Relaxed structures: Fm-3m TiN(100) on Pm-3m LaZn(100)

8 cells of TiN(100) on 5 of LaZn(100), with [010] along [012]; the film is strained by −1.3% and −1.3% in the plane and +0.7% along its normal. The learned potential PET-MAD placed the film on the substrate, for up to three pairs of terminations. DFT then relaxed up to 6 Å on each side of the interface, with the rest of the substrate held and the rest of the film rigid, and the same atoms of each slab alone.

The interface (20 La, 48 N, 48 Ti and 20 Zn atoms), relaxed in r2SCAN+rVV10:
136
Lattice="3.7364 7.4728 0 -7.4728 3.7364 0 0 0 38.4" pbc="T T F"
La -3.738 3.726 6.58
La -0.001 3.726 6.58
La -3.738 7.463 6.58
La -0.001 7.463 6.58
La -3.738 11.199 6.58
Zn -1.865 1.863 8.206
Zn -5.602 5.599 8.206
Zn -1.865 5.599 8.206
Zn 1.871 5.599 8.206
Zn -1.865 9.336 8.206
La -3.738 3.735 10.159
La -0.001 3.735 10.159
La -3.738 7.472 10.159
La -0.001 7.472 10.159
La 3.735 7.472 10.159
Zn -1.868 1.868 11.952
Zn -5.605 5.605 11.952
Zn -1.868 5.605 11.952
Zn 1.868 5.605 11.952
Zn -1.868 9.341 11.952
La 0 0 13.82
La -3.736 3.736 13.82
La 0 3.736 13.82
La -3.736 7.473 13.82
La 0 7.473 13.82
Zn -1.711 9.293 15.645
Zn -5.144 5.644 15.785
Zn 1.83 5.699 15.773
Zn -2.117 5.823 15.825
Zn -2.525 1.743 16.044
La -0.086 3.625 16.9
La 0.082 0.171 16.968
La -3.154 4.03 18.343
La -4.087 7.296 18.255
La -0.855 7.755 18.259
Zn 1.743 6.188 18.547
Zn -1.805 1.268 19.091
Zn 0.841 1.955 19.254
Zn -2.168 10.367 19.265
Zn -0.217 4.923 19.369
N -2.978 3.996 21.129
N -3.913 6.816 21.112
N -1.081 7.726 21.134
Ti -3.883 2.11 21.218
Ti -1.11 3.045 21.248
Ti -2.054 5.886 21.248
Ti 0.798 6.801 21.248
Ti -0.185 0.216 21.277
N -2.016 1.179 21.285
N 0.764 2.111 21.31
N -5.779 3.047 21.311
Ti 1.712 4.001 21.311
Ti -4.831 4.928 21.28
N -0.159 4.917 21.348
N 2.635 5.849 21.276
Ti -2.972 8.655 21.298
N -3.893 2.121 23.321
N -1.104 3.054 23.339
Ti -2.963 3.983 23.346
N 1.71 3.984 23.349
N -4.829 4.925 23.336
N -2.035 5.862 23.321
N 0.771 6.792 23.347
N -2.961 8.653 23.34
N -0.163 0.249 23.36
Ti -2.036 1.187 23.402
Ti 0.763 2.116 23.396
Ti -5.759 3.051 23.387
Ti -0.17 4.928 23.395
Ti 2.634 5.858 23.419
Ti -3.896 6.79 23.36
Ti -1.079 7.726 23.361
Ti -0.158 0.246 25.499
N -2.027 1.185 25.524
Ti -3.901 2.123 25.488
N 0.772 2.12 25.528
Ti -1.092 3.05 25.499
N -5.761 3.056 25.526
N -2.962 3.991 25.508
Ti 1.705 3.994 25.487
Ti -4.835 4.927 25.48
N -0.165 4.923 25.528
Ti -2.026 5.858 25.472
N 2.644 5.856 25.54
N -3.893 6.788 25.512
Ti 0.78 6.792 25.496
N -1.092 7.724 25.511
Ti -2.962 8.661 25.48
N -0.157 0.253 27.618
N -3.894 2.121 27.618
N -1.091 3.055 27.618
N 1.711 3.989 27.618
N -4.828 4.923 27.618
N -2.026 5.858 27.618
N 0.777 6.792 27.618
N -2.96 8.66 27.618
Ti -2.027 1.188 27.651
Ti 0.775 2.122 27.651
Ti -5.763 3.056 27.651
Ti -2.961 3.99 27.651
Ti -0.159 4.924 27.651
Ti 2.643 5.858 27.651
Ti -3.895 6.793 27.651
Ti -1.093 7.727 27.651
Ti -0.161 0.252 29.736
Ti -3.898 2.12 29.736
Ti -1.095 3.054 29.736
Ti 1.707 3.988 29.736
Ti -4.832 4.922 29.736
Ti -2.029 5.856 29.736
Ti 0.773 6.79 29.736
Ti -2.963 8.659 29.736
N -2.028 1.186 29.758
N 0.775 2.12 29.758
N -5.764 3.054 29.758
N -2.962 3.988 29.758
N -0.159 4.922 29.758
N 2.643 5.857 29.758
N -3.896 6.791 29.758
N -1.093 7.725 29.758
Ti -2.027 1.185 31.752
Ti 0.775 2.119 31.752
Ti -5.763 3.054 31.752
Ti -2.961 3.988 31.752
Ti -0.159 4.922 31.752
Ti 2.644 5.856 31.752
Ti -3.895 6.79 31.752
Ti -1.093 7.724 31.752
N -0.158 0.254 31.95
N -3.894 2.122 31.95
N -1.092 3.056 31.95
N 1.71 3.99 31.95
N -4.828 4.924 31.95
N -2.026 5.858 31.95
N 0.776 6.792 31.95
N -2.96 8.66 31.95

The strained slab of Fm-3m TiN(100) alone (48 N and 48 Ti atoms), relaxed in r2SCAN+rVV10:
96
Lattice="3.7364 7.4728 0 -7.4728 3.7364 0 0 0 24" pbc="T T F"
N -2.005 1.23 6.639
N 0.798 2.164 6.639
N -5.741 3.099 6.639
N -2.939 4.032 6.639
N -0.137 4.967 6.639
N 2.666 5.901 6.639
N -3.873 6.835 6.639
N -1.071 7.769 6.639
Ti -0.137 0.296 6.812
Ti -3.873 2.164 6.812
Ti -1.071 3.099 6.812
Ti 1.732 4.033 6.812
Ti -4.807 4.967 6.812
Ti -2.005 5.901 6.812
Ti 0.798 6.835 6.812
Ti -2.939 8.703 6.812
N -0.137 0.296 8.791
N -3.873 2.164 8.791
N -1.07 3.099 8.791
N 1.732 4.033 8.791
N -4.807 4.967 8.791
N -2.005 5.901 8.791
N 0.798 6.835 8.791
N -2.939 8.703 8.791
Ti -2.005 1.23 8.861
Ti 0.798 2.164 8.861
Ti -5.741 3.099 8.861
Ti -2.939 4.033 8.861
Ti -0.137 4.967 8.861
Ti 2.666 5.901 8.861
Ti -3.873 6.835 8.861
Ti -1.07 7.769 8.861
Ti -0.137 0.296 10.911
Ti -3.873 2.165 10.911
Ti -1.071 3.099 10.911
Ti 1.732 4.033 10.911
Ti -4.807 4.967 10.911
Ti -2.005 5.901 10.911
Ti 0.798 6.835 10.911
Ti -2.939 8.703 10.911
N -2.005 1.23 10.974
N 0.798 2.165 10.974
N -5.741 3.099 10.974
N -2.939 4.033 10.974
N -0.137 4.967 10.974
N 2.666 5.901 10.974
N -3.873 6.835 10.974
N -1.071 7.769 10.974
N -0.136 0.296 13.049
N -3.872 2.164 13.049
N -1.07 3.098 13.049
N 1.733 4.032 13.049
N -4.806 4.966 13.049
N -2.004 5.901 13.049
N 0.799 6.835 13.049
N -2.938 8.703 13.049
Ti -2.005 1.231 13.082
Ti 0.797 2.165 13.082
Ti -5.742 3.099 13.082
Ti -2.939 4.033 13.082
Ti -0.137 4.967 13.082
Ti 2.665 5.901 13.082
Ti -3.873 6.835 13.082
Ti -1.071 7.769 13.082
Ti -0.139 0.295 15.167
N -2.006 1.229 15.189
Ti -3.876 2.163 15.167
N 0.797 2.163 15.189
N -5.742 3.097 15.189
Ti -1.073 3.097 15.167
N -2.94 4.031 15.189
Ti 1.729 4.031 15.167
Ti -4.81 4.965 15.167
N -0.137 4.965 15.189
Ti -2.007 5.899 15.167
N 2.665 5.899 15.189
N -3.874 6.834 15.189
Ti 0.795 6.833 15.167
N -1.071 7.768 15.189
Ti -2.942 8.701 15.167
Ti -2.005 1.228 17.183
Ti 0.797 2.162 17.183
Ti -5.741 3.096 17.183
Ti -2.939 4.03 17.183
Ti -0.137 4.965 17.183
Ti 2.666 5.899 17.183
Ti -3.873 6.833 17.183
Ti -1.071 7.767 17.183
N -0.136 0.296 17.38
N -3.872 2.165 17.38
N -1.07 3.099 17.38
N 1.732 4.033 17.38
N -4.806 4.967 17.38
N -2.004 5.901 17.38
N 0.798 6.835 17.38
N -2.938 8.703 17.38

The interface (20 La, 48 N, 48 Ti and 20 Zn atoms), relaxed in r2SCAN+rVV10:
136
Lattice="3.7364 7.4728 0 -7.4728 3.7364 0 0 0 40.32" pbc="T T F"
Zn -1.862 1.861 7.134
Zn -5.598 5.598 7.134
Zn -1.862 5.598 7.134
Zn 1.875 5.598 7.134
Zn -1.862 9.334 7.134
La -3.733 3.729 8.799
La 0.003 3.729 8.799
La -3.733 7.466 8.799
La 0.003 7.466 8.799
La -3.733 11.202 8.799
Zn -1.861 1.869 10.659
Zn -5.597 5.605 10.659
Zn -1.861 5.605 10.659
Zn 1.876 5.605 10.659
Zn -1.861 9.342 10.659
La 0 0 12.525
La -3.736 3.736 12.525
La 0 3.736 12.525
La -3.736 7.473 12.525
La 0 7.473 12.525
Zn -1.868 1.868 14.394
Zn -5.605 5.605 14.394
Zn -1.868 5.605 14.394
Zn 1.868 5.605 14.394
Zn -1.868 9.341 14.394
La -3.738 7.475 16.082
La -7.424 3.724 16.245
La 0 3.782 16.242
La -3.777 3.73 16.251
La -0.012 7.424 16.256
Zn -1.856 1.851 17.939
Zn -5.488 5.765 18.039
Zn 2.043 5.495 18.072
Zn -2.054 5.742 18.07
Zn -2.013 9.149 18.099
La 0.172 0.366 19.884
La -3.872 3.363 19.877
La -0.374 3.896 19.869
La 0.353 7.33 19.891
La -3.796 7.436 19.997
N 0.043 0.926 22.422
N -3.704 2.848 22.422
N -0.869 3.759 22.418
N 0.947 7.484 22.425
N 1.923 4.647 22.477
N -4.589 5.638 22.467
N -1.835 6.597 22.472
N -2.801 9.353 22.484
Ti -1.833 1.882 22.567
Ti 1.053 2.793 22.636
Ti -2.735 4.772 22.636
Ti 2.815 6.477 22.645
Ti -0.977 8.454 22.644
Ti -5.566 3.757 22.661
Ti 0.046 5.62 22.659
Ti -3.689 7.497 22.82
N -1.83 1.886 24.605
N 0.978 2.811 24.649
N -2.752 4.693 24.65
Ti 0.019 0.955 24.665
Ti -3.675 2.824 24.663
Ti -0.894 3.733 24.663
N -5.565 3.757 24.655
Ti 1.871 4.689 24.737
Ti -4.633 5.587 24.733
N 0.041 5.622 24.654
Ti -1.79 6.551 24.737
N 2.832 6.553 24.654
Ti 0.973 7.512 24.665
N -0.898 8.436 24.654
Ti -2.759 9.399 24.741
N -3.695 7.492 24.751
Ti -1.829 1.885 26.75
N 0.031 0.952 26.811
N -3.688 2.821 26.81
Ti 0.988 2.823 26.762
N -0.895 3.746 26.81
Ti -5.566 3.754 26.766
Ti -2.765 4.704 26.763
N 1.908 4.688 26.838
N -4.63 5.623 26.836
Ti 0.04 5.623 26.766
Ti 2.845 6.542 26.765
N -1.828 6.557 26.838
Ti -3.697 7.492 26.8
N 0.973 7.499 26.811
Ti -0.91 8.422 26.766
N -2.763 9.359 26.841
Ti 0.04 0.952 28.939
N -1.827 1.886 28.905
Ti -3.697 2.821 28.939
N 0.975 2.82 28.905
N -5.564 3.754 28.905
Ti -0.894 3.755 28.939
N -2.761 4.688 28.905
Ti 1.908 4.689 28.939
Ti -4.631 5.623 28.939
N 0.041 5.622 28.905
Ti -1.829 6.557 28.939
N 2.843 6.556 28.905
N -3.695 7.49 28.905
Ti 0.974 7.491 28.939
N -0.893 8.425 28.905
Ti -2.763 9.359 28.939
N 0.039 0.951 31.046
Ti -1.831 1.885 31.024
N -3.697 2.819 31.046
Ti 0.971 2.819 31.024
Ti -5.567 3.753 31.024
N -0.895 3.753 31.046
Ti -2.765 4.687 31.024
N 1.907 4.687 31.046
N -4.631 5.621 31.046
Ti 0.037 5.621 31.024
N -1.829 6.555 31.046
Ti 2.84 6.555 31.024
Ti -3.699 7.489 31.024
N 0.973 7.489 31.046
Ti -0.897 8.423 31.024
N -2.763 9.357 31.046
Ti 0.04 0.95 33.039
Ti -3.697 2.818 33.039
Ti -0.894 3.752 33.039
Ti 1.908 4.686 33.039
Ti -4.631 5.62 33.039
Ti -1.828 6.554 33.039
Ti 0.974 7.489 33.039
Ti -2.763 9.357 33.039
N -1.827 1.886 33.237
N 0.975 2.82 33.237
N -5.564 3.754 33.237
N -2.761 4.689 33.237
N 0.041 5.623 33.237
N 2.843 6.557 33.237
N -3.696 7.491 33.237
N -0.893 8.425 33.237
